Relaxed structures from a DFT study of EtOH adsorbed on fluorinated α-Al2O3(0001), with 15.3 bridging F per nm²

They can include metastable forms and reference structures, such as a clean host or a free molecule. Learned potentials proposed many of the starting structures, and made any amorphous part.

A slab (Al42C2F42H6O43), relaxed in r2SCAN+rVV10 with the first 28 atoms held:
135
Lattice="12.5758 0 0 -6.2879 10.891 0 0 0 27" pbc="T T F"
F 10.91 0.639 5
F 1.387 1.123 5.001
F 3.873 1.349 5.001
F 6.419 2.195 5.001
F 9.472 2.679 5
F -0.618 2.905 5
F 1.928 3.751 5
F 4.981 4.235 5
F 7.466 4.461 5
F -2.563 5.307 5
F 0.489 5.791 5
F 2.975 6.017 5
F 5.521 6.863 5
F -4.002 7.347 5
F -1.516 7.573 5
F 1.03 8.419 5.001
F 4.082 8.903 5
F 6.568 9.129 5
F -3.462 9.975 5
F -0.409 10.459 5
F 2.077 10.684 5
Al 5.391 1.038 5.824
Al 0.899 2.593 5.824
Al 8.984 4.149 5.824
Al 4.492 5.705 5.824
Al 0.001 7.261 5.824
Al -4.49 8.817 5.824
Al 3.594 10.373 5.824
Al 2.696 0.519 6.153
Al 10.78 2.074 6.152
Al 6.289 3.631 6.152
Al 1.797 5.187 6.152
Al -2.694 6.742 6.152
Al 5.39 8.298 6.152
Al 0.9 9.854 6.153
O 4.28 0.077 7.066
O 6.778 0.557 7.066
O 9.605 0.925 7.065
O -0.212 1.631 7.066
O 2.287 2.112 7.066
O 5.113 2.48 7.066
O 7.873 3.188 7.066
O 10.371 3.668 7.065
O 0.622 4.035 7.065
O 3.381 4.744 7.066
O 5.88 5.223 7.065
O 8.707 5.591 7.065
O -1.11 6.3 7.064
O 1.389 6.78 7.067
O 4.214 7.147 7.067
O 6.976 7.856 7.064
O -3.102 8.336 7.066
O -0.276 8.704 7.066
O 2.483 9.411 7.068
O 4.982 9.891 7.065
O -4.767 10.259 7.066
Al 0.001 -0.001 7.88
Al 8.086 1.556 7.881
Al 3.594 3.112 7.879
Al -0.898 4.668 7.878
Al 7.187 6.224 7.878
Al 2.695 7.78 7.892
Al -1.795 9.336 7.881
Al 5.391 1.038 8.426
Al 0.898 2.591 8.424
Al 8.983 4.149 8.425
Al 4.491 5.707 8.425
Al 0.003 7.262 8.426
Al -4.488 8.816 8.424
Al 3.592 10.372 8.426
O 8.36 0.116 9.239
O 11.188 0.482 9.242
O 1.113 0.961 9.242
O 3.87 1.669 9.243
O 6.696 2.041 9.242
O 9.197 2.518 9.242
O -0.622 3.222 9.241
O 2.205 3.593 9.24
O 4.705 4.074 9.243
O 7.464 4.78 9.242
O -2.286 5.15 9.241
O 0.212 5.625 9.236
O 2.972 6.336 9.245
O 5.805 6.705 9.235
O 8.302 7.184 9.24
O -1.518 7.892 9.242
O 1.308 8.26 9.245
O 3.807 8.741 9.243
O 6.567 9.448 9.239
O -3.183 9.818 9.242
O -0.684 10.296 9.242
Al 1.795 5.185 10.15
Al 2.696 0.518 10.163
Al 10.779 2.073 10.163
Al 6.288 3.632 10.162
Al -2.692 6.743 10.161
Al 5.394 8.297 10.152
Al 0.901 9.854 10.162
Al 0 -0.001 10.476
Al 8.084 1.557 10.476
Al 3.593 3.113 10.475
Al -0.899 4.665 10.472
Al 7.19 6.224 10.473
Al 2.698 7.782 10.504
Al -1.794 9.336 10.476
F 7.05 0.405 11.307
F 9.598 1.243 11.31
F -0.486 1.467 11.311
F 2.565 1.958 11.311
F 5.106 2.804 11.314
F 7.598 3.026 11.311
F -1.926 3.512 11.311
F 0.616 4.352 11.308
F 3.103 4.581 11.312
F 6.159 5.073 11.312
F 8.703 5.91 11.31
F -1.38 6.134 11.31
F 1.644 6.616 11.297
F 4.232 7.446 11.287
F 6.709 7.695 11.305
F -2.822 8.179 11.312
F -0.281 9.021 11.312
F 2.212 9.264 11.302
F 5.261 9.731 11.308
F -4.773 10.578 11.311
F -2.282 10.804 11.311
H 4.15 6.037 13.492
H 5.235 8.296 13.608
H 1.978 6.947 13.694
O 2.733 7.538 13.764
C 3.849 6.781 14.241
C 4.979 7.743 14.512
H 5.866 7.204 14.849
H 3.577 6.245 15.158
H 4.694 8.46 15.283

A slab (Al42C2F42H6O43), relaxed in r2SCAN+rVV10 with the first 28 atoms held:
135
Lattice="12.5758 0 0 -6.2879 10.891 0 0 0 27" pbc="T T F"
F 10.91 0.639 5
F 1.387 1.123 5.001
F 3.873 1.349 5.001
F 6.419 2.195 5.001
F 9.472 2.679 5
F -0.618 2.905 5
F 1.928 3.751 5
F 4.981 4.235 5
F 7.466 4.461 5
F -2.563 5.307 5
F 0.489 5.791 5
F 2.975 6.017 5
F 5.521 6.863 5
F -4.002 7.347 5
F -1.516 7.573 5
F 1.03 8.419 5.001
F 4.082 8.903 5
F 6.568 9.129 5
F -3.462 9.975 5
F -0.409 10.459 5
F 2.077 10.684 5
Al 5.391 1.038 5.824
Al 0.899 2.593 5.824
Al 8.984 4.149 5.824
Al 4.492 5.705 5.824
Al 0.001 7.261 5.824
Al -4.49 8.817 5.824
Al 3.594 10.373 5.824
Al 2.696 0.518 6.153
Al 10.78 2.074 6.152
Al 6.289 3.631 6.152
Al 1.797 5.187 6.152
Al -2.694 6.742 6.152
Al 5.39 8.298 6.152
Al 0.899 9.854 6.153
O 4.28 0.076 7.066
O 6.778 0.557 7.066
O 9.605 0.924 7.066
O -0.211 1.632 7.066
O 2.287 2.112 7.066
O 5.114 2.48 7.066
O 7.873 3.188 7.066
O 10.371 3.668 7.066
O 0.622 4.035 7.066
O 3.381 4.743 7.065
O 5.88 5.223 7.066
O 8.706 5.591 7.065
O -1.11 6.3 7.065
O 1.389 6.78 7.066
O 4.215 7.147 7.066
O 6.975 7.856 7.065
O -3.102 8.336 7.065
O -0.276 8.704 7.066
O 2.483 9.412 7.066
O 4.982 9.891 7.065
O -4.767 10.259 7.066
Al 0.001 -0.001 7.881
Al 8.086 1.556 7.882
Al 3.595 3.112 7.878
Al -0.898 4.668 7.88
Al 7.187 6.224 7.88
Al 2.696 7.78 7.885
Al -1.796 9.335 7.882
Al 5.391 1.036 8.426
Al 0.898 2.592 8.425
Al 8.984 4.149 8.426
Al 4.493 5.706 8.425
Al 0.001 7.263 8.425
Al -4.49 8.816 8.425
Al 3.593 10.372 8.426
O 8.361 0.113 9.242
O 11.188 0.482 9.242
O 1.113 0.961 9.242
O 3.87 1.668 9.241
O 6.696 2.039 9.242
O 9.196 2.517 9.242
O -0.621 3.224 9.242
O 2.207 3.595 9.243
O 4.705 4.073 9.243
O 7.463 4.78 9.242
O -2.286 5.149 9.242
O 0.212 5.628 9.238
O 2.973 6.334 9.242
O 5.802 6.706 9.239
O 8.3 7.184 9.24
O -1.519 7.892 9.241
O 1.308 8.26 9.244
O 3.806 8.74 9.241
O 6.566 9.448 9.24
O -3.184 9.817 9.242
O -0.684 10.296 9.242
Al 2.695 0.517 10.163
Al 10.78 2.074 10.164
Al 6.29 3.631 10.161
Al 1.793 5.188 10.151
Al -2.693 6.742 10.163
Al 5.391 8.299 10.158
Al 0.9 9.853 10.166
Al 0 -0.001 10.477
Al 8.085 1.556 10.478
Al 3.594 3.107 10.471
Al -0.898 4.667 10.477
Al 7.189 6.224 10.474
Al 2.696 7.78 10.486
Al -1.795 9.335 10.478
F 7.054 0.402 11.31
F 9.6 1.243 11.311
F -0.485 1.468 11.31
F 2.565 1.958 11.31
F 5.107 2.801 11.312
F 7.597 3.025 11.311
F -1.926 3.512 11.311
F 0.621 4.352 11.305
F 3.11 4.579 11.317
F 6.156 5.071 11.31
F 8.701 5.909 11.31
F -1.382 6.136 11.309
F 1.665 6.615 11.306
F 4.219 7.457 11.297
F 6.704 7.693 11.308
F -2.825 8.18 11.31
F -0.281 9.021 11.31
F 2.211 9.251 11.31
F 5.26 9.734 11.308
F -4.773 10.577 11.31
F -2.282 10.804 11.31
H 3.144 5.701 13.203
H 5.291 6.672 13.518
H 4.986 4.186 13.705
O 3.282 6.323 13.923
C 4.654 6.236 14.298
C 5.085 4.814 14.595
H 6.132 4.783 14.903
H 4.75 6.862 15.187
H 4.474 4.384 15.39

A slab (Al42C2F42H6O43), relaxed in r2SCAN+rVV10 with the first 28 atoms held:
135
Lattice="12.5758 0 0 -6.2879 10.891 0 0 0 27" pbc="T T F"
F 10.91 0.639 5
F 1.387 1.123 5.001
F 3.873 1.349 5.001
F 6.419 2.195 5.001
F 9.472 2.679 5
F -0.618 2.905 5
F 1.928 3.751 5
F 4.981 4.235 5
F 7.466 4.461 5
F -2.563 5.307 5
F 0.489 5.791 5
F 2.975 6.017 5
F 5.521 6.863 5
F -4.002 7.347 5
F -1.516 7.573 5
F 1.03 8.419 5.001
F 4.082 8.903 5
F 6.568 9.129 5
F -3.462 9.975 5
F -0.409 10.459 5
F 2.077 10.684 5
Al 5.391 1.038 5.824
Al 0.899 2.593 5.824
Al 8.984 4.149 5.824
Al 4.492 5.705 5.824
Al 0.001 7.261 5.824
Al -4.49 8.817 5.824
Al 3.594 10.373 5.824
Al 2.696 0.519 6.153
Al 10.78 2.075 6.152
Al 6.289 3.63 6.153
Al 1.797 5.186 6.152
Al -2.694 6.742 6.152
Al 5.391 8.299 6.151
Al 0.899 9.854 6.153
O 4.28 0.076 7.066
O 6.779 0.556 7.066
O 9.605 0.924 7.066
O -0.212 1.632 7.065
O 2.287 2.112 7.066
O 5.113 2.48 7.066
O 7.873 3.188 7.066
O 10.371 3.668 7.065
O 0.622 4.036 7.065
O 3.382 4.744 7.066
O 5.88 5.224 7.065
O 8.707 5.592 7.065
O -1.11 6.3 7.065
O 1.388 6.78 7.065
O 4.215 7.148 7.065
O 6.975 7.856 7.065
O -3.102 8.336 7.066
O -0.276 8.704 7.066
O 2.484 9.412 7.066
O 4.982 9.891 7.066
O -4.767 10.259 7.066
Al 0.001 0.001 7.881
Al 8.085 1.556 7.882
Al 3.594 3.111 7.883
Al -0.897 4.668 7.881
Al 7.187 6.224 7.878
Al 2.695 7.779 7.878
Al -1.795 9.336 7.882
Al 5.39 1.038 8.426
Al 0.899 2.593 8.426
Al 8.984 4.149 8.426
Al 4.492 5.704 8.424
Al 0 7.261 8.425
Al -4.488 8.818 8.424
Al 3.593 10.373 8.425
O 8.362 0.113 9.242
O 11.189 0.481 9.242
O 1.112 0.96 9.241
O 3.87 1.669 9.242
O 6.698 2.038 9.241
O 9.197 2.517 9.241
O -0.621 3.224 9.241
O 2.206 3.594 9.241
O 4.706 4.074 9.241
O 7.463 4.781 9.242
O -2.285 5.15 9.241
O 0.214 5.629 9.24
O 2.971 6.338 9.239
O 5.799 6.707 9.239
O 8.3 7.185 9.241
O -1.519 7.893 9.241
O 1.308 8.263 9.24
O 3.808 8.74 9.242
O 6.566 9.447 9.24
O -3.183 9.818 9.241
O -0.683 10.297 9.242
Al 2.696 0.52 10.164
Al 10.78 2.075 10.164
Al 6.287 3.629 10.161
Al 1.797 5.186 10.161
Al -2.691 6.743 10.163
Al 5.393 8.299 10.154
Al 0.899 9.855 10.164
Al 0.001 0 10.477
Al 8.085 1.558 10.478
Al 3.594 3.113 10.482
Al -0.897 4.667 10.477
Al 7.193 6.224 10.471
Al 2.692 7.78 10.471
Al -1.795 9.336 10.477
F 7.058 0.401 11.311
F 9.6 1.243 11.31
F -0.486 1.467 11.311
F 2.562 1.957 11.31
F 5.111 2.801 11.309
F 7.599 3.03 11.307
F -1.927 3.513 11.31
F 0.619 4.354 11.309
F 3.111 4.589 11.301
F 6.152 5.077 11.309
F 8.703 5.91 11.309
F -1.381 6.137 11.31
F 1.665 6.626 11.308
F 4.211 7.455 11.307
F 6.696 7.687 11.312
F -2.824 8.181 11.31
F -0.28 9.022 11.31
F 2.212 9.246 11.311
F 5.259 9.731 11.308
F -4.773 10.575 11.309
F -2.281 10.804 11.31
H 4.802 5.818 12.999
H 5.097 8.26 13.692
H 2.946 6.944 13.789
O 4.516 5.58 13.885
C 3.804 6.688 14.426
C 4.688 7.902 14.639
H 4.12 8.719 15.089
H 5.521 7.653 15.299
H 3.404 6.337 15.379

A slab (Al42C2F42H6O43), relaxed in r2SCAN+rVV10 with the first 28 atoms held:
135
Lattice="12.5758 0 0 -6.2879 10.891 0 0 0 27" pbc="T T F"
F 10.91 0.639 5
F 1.387 1.123 5.001
F 3.873 1.349 5.001
F 6.419 2.195 5.001
F 9.472 2.679 5
F -0.618 2.905 5
F 1.928 3.751 5
F 4.981 4.235 5
F 7.466 4.461 5
F -2.563 5.307 5
F 0.489 5.791 5
F 2.975 6.017 5
F 5.521 6.863 5
F -4.002 7.347 5
F -1.516 7.573 5
F 1.03 8.419 5.001
F 4.082 8.903 5
F 6.568 9.129 5
F -3.462 9.975 5
F -0.409 10.459 5
F 2.077 10.684 5
Al 5.391 1.038 5.824
Al 0.899 2.593 5.824
Al 8.984 4.149 5.824
Al 4.492 5.705 5.824
Al 0.001 7.261 5.824
Al -4.49 8.817 5.824
Al 3.594 10.373 5.824
Al 2.696 0.518 6.153
Al 10.78 2.075 6.153
Al 6.289 3.631 6.152
Al 1.797 5.186 6.152
Al -2.694 6.742 6.152
Al 5.391 8.299 6.152
Al 0.899 9.854 6.153
O 4.28 0.076 7.066
O 6.778 0.556 7.066
O 9.605 0.924 7.066
O -0.211 1.632 7.066
O 2.287 2.112 7.066
O 5.114 2.48 7.065
O 7.873 3.188 7.066
O 10.371 3.668 7.066
O 0.622 4.036 7.066
O 3.381 4.744 7.065
O 5.88 5.224 7.065
O 8.706 5.591 7.066
O -1.11 6.3 7.066
O 1.389 6.78 7.065
O 4.215 7.147 7.065
O 6.975 7.856 7.065
O -3.103 8.336 7.066
O -0.276 8.703 7.066
O 2.483 9.412 7.066
O 4.982 9.891 7.066
O -4.768 10.259 7.066
Al 0.001 0 7.882
Al 8.086 1.556 7.881
Al 3.594 3.112 7.879
Al -0.898 4.668 7.881
Al 7.187 6.224 7.88
Al 2.695 7.779 7.881
Al -1.796 9.335 7.882
Al 5.39 1.036 8.425
Al 0.899 2.593 8.426
Al 8.984 4.149 8.426
Al 4.492 5.705 8.424
Al 0 7.261 8.425
Al -4.49 8.817 8.425
Al 3.594 10.372 8.427
O 8.362 0.113 9.242
O 11.188 0.482 9.242
O 1.113 0.961 9.242
O 3.87 1.668 9.241
O 6.697 2.038 9.24
O 9.197 2.518 9.242
O -0.621 3.224 9.242
O 2.206 3.595 9.242
O 4.706 4.073 9.239
O 7.463 4.78 9.242
O -2.285 5.15 9.242
O 0.214 5.629 9.241
O 2.972 6.336 9.24
O 5.799 6.706 9.24
O 8.299 7.184 9.241
O -1.519 7.892 9.241
O 1.307 8.262 9.241
O 3.807 8.739 9.243
O 6.566 9.448 9.241
O -3.184 9.818 9.242
O -0.684 10.296 9.242
Al 2.695 0.518 10.164
Al 10.78 2.075 10.164
Al 6.289 3.629 10.157
Al 1.796 5.188 10.16
Al -2.693 6.742 10.164
Al 5.392 8.299 10.161
Al 0.899 9.855 10.164
Al 0 -0.001 10.478
Al 8.085 1.557 10.477
Al 3.594 3.109 10.472
Al -0.896 4.667 10.478
Al 7.189 6.225 10.476
Al 2.693 7.781 10.476
Al -1.796 9.335 10.478
F 7.055 0.403 11.31
F 9.599 1.244 11.311
F -0.485 1.468 11.311
F 2.565 1.958 11.311
F 5.109 2.798 11.307
F 7.596 3.027 11.309
F -1.925 3.513 11.311
F 0.621 4.353 11.308
F 3.118 4.585 11.307
F 6.15 5.071 11.307
F 8.702 5.908 11.31
F -1.382 6.136 11.31
F 1.669 6.622 11.309
F 4.21 7.455 11.307
F 6.699 7.691 11.309
F -2.825 8.18 11.31
F -0.281 9.022 11.31
F 2.211 9.249 11.309
F 5.257 9.733 11.307
F -4.773 10.577 11.31
F -2.282 10.804 11.31
H 4.482 5.849 12.899
H 5.578 4.026 13.82
H 3.813 3.852 13.875
O 4.512 5.812 13.858
C 4.659 4.45 14.246
C 4.708 4.399 15.753
H 4.82 3.371 16.099
H 5.55 4.984 16.125
H 3.792 4.811 16.177
